Relaxed point defects in Ti2GeSi3 (Pmmn)

Each is one defect in a periodic cell, named by the atoms that it adds and removes. Nearby atoms may have rearranged, and its site needn't be the most stable one. Unless it was free, the lattice is the bulk crystal's, which may come from another functional.

One interstitial Si atom (Ge16Si49Ti32), relaxed in r2SCAN with the lattice free:
97
Lattice="-7.1347 0 13.8695 -14.2694 -7.2106 13.8695 28.5388 0 -27.739" pbc="T T T"
Si 22.301 -2.435 -20.921
Si 24.109 -0.871 -20.82
Ti 20.553 -2.736 -18.87
Si 22.301 -0.905 -18.195
Ge 18.747 -2.696 -16.559
Ti 16.962 -4.501 -15.873
Ti 16.971 -0.922 -15.852
Ti 20.497 -0.87 -15.852
Si 15.167 -4.501 -13.876
Si 16.953 -2.705 -13.868
Si 15.167 -0.91 -13.856
Si 18.734 -0.896 -13.862
Ti 15.167 -2.703 -11.874
Ge 13.389 -4.501 -11.207
Ge 13.379 -0.897 -11.218
Ge 16.954 -0.897 -11.218
Si 9.815 -6.302 -9.538
Si 9.815 -2.7 -9.538
Si 13.382 -2.697 -9.539
Ti 11.566 -4.501 -8.97
Ti 15.167 -0.858 -8.972
Ti 11.599 -0.896 -8.93
Si 8.032 -6.292 -6.955
Si 11.57 -6.335 -6.958
Si 13.103 -4.501 -7.033
Si 8.032 -2.71 -6.955
Si 11.57 -2.668 -6.958
Si 9.839 -0.921 -6.951
Si 13.359 -0.871 -6.951
Si 9.797 -4.501 -6.948
Ti 6.252 -6.307 -4.968
Ti 9.811 -6.307 -4.968
Ti 6.252 -2.696 -4.968
Ti 9.811 -2.696 -4.968
Si 8.032 -4.501 -4.369
Si 11.585 -4.501 -4.356
Si 11.599 -0.896 -4.376
Si 8.032 -0.887 -4.326
Ge 4.451 -6.306 -2.69
Ge 8.032 -6.292 -2.672
Ge 4.451 -2.696 -2.69
Ge 8.032 -2.71 -2.672
Ti 2.685 -4.501 -1.955
Ti 6.236 -4.501 -2.003
Ti 2.701 -0.87 -1.983
Ti 6.228 -0.922 -1.983
Si 2.686 -6.313 0.02
Si 6.245 -6.297 0.002
Si 0.897 -4.501 0.033
Si 4.471 -4.501 0.007
Si 2.686 -2.69 0.02
Si 6.245 -2.705 0.002
Si 0.897 -0.882 0.014
Si 4.464 -0.896 0.007
Ti 0.897 -6.309 1.998
Ti 4.469 -6.301 1.999
Ti 0.897 -2.693 1.998
Ti 4.469 -2.701 1.999
Ge -0.883 -4.501 2.651
Ge 2.678 -4.501 2.651
Ge -0.89 -0.895 2.651
Ge 2.685 -0.895 2.651
Si -4.453 -6.305 4.331
Si -0.886 -6.302 4.331
Si -4.453 -2.697 4.331
Si -0.886 -2.7 4.331
Ti -2.637 -4.501 4.9
Ti 0.897 -4.501 4.931
Ti -2.67 -0.896 4.94
Ti 0.897 -0.933 4.898
Si -6.238 -6.567 6.818
Si -4.174 -4.501 6.836
Si -2.641 -6.335 6.912
Si -0.868 -4.501 6.922
Si -2.641 -2.668 6.912
Si -0.91 -0.921 6.919
Si -6.238 -4.501 7.77
Ti -7.986 -6.267 8.869
Ti -4.489 -6.267 8.869
Ti -4.489 -2.736 8.869
Si -2.656 -4.501 9.513
Si -2.67 -0.896 9.494
Si -6.238 -4.501 9.996
Ge -9.792 -6.306 11.18
Ge -6.238 -6.395 11.378
Ge -6.238 -2.607 11.378
Ti -8.025 -4.501 11.914
Si -11.585 -6.297 13.871
Si -8.027 -6.313 13.89
Si -9.812 -4.501 13.876
Si -8.027 -2.69 13.89
Ti -13.372 -6.299 15.865
Ti -9.81 -6.301 15.868
Ti -9.81 -2.701 15.868
Ge -11.595 -4.501 16.532
Si -15.156 -6.305 18.2
Ti -13.372 -4.501 18.896
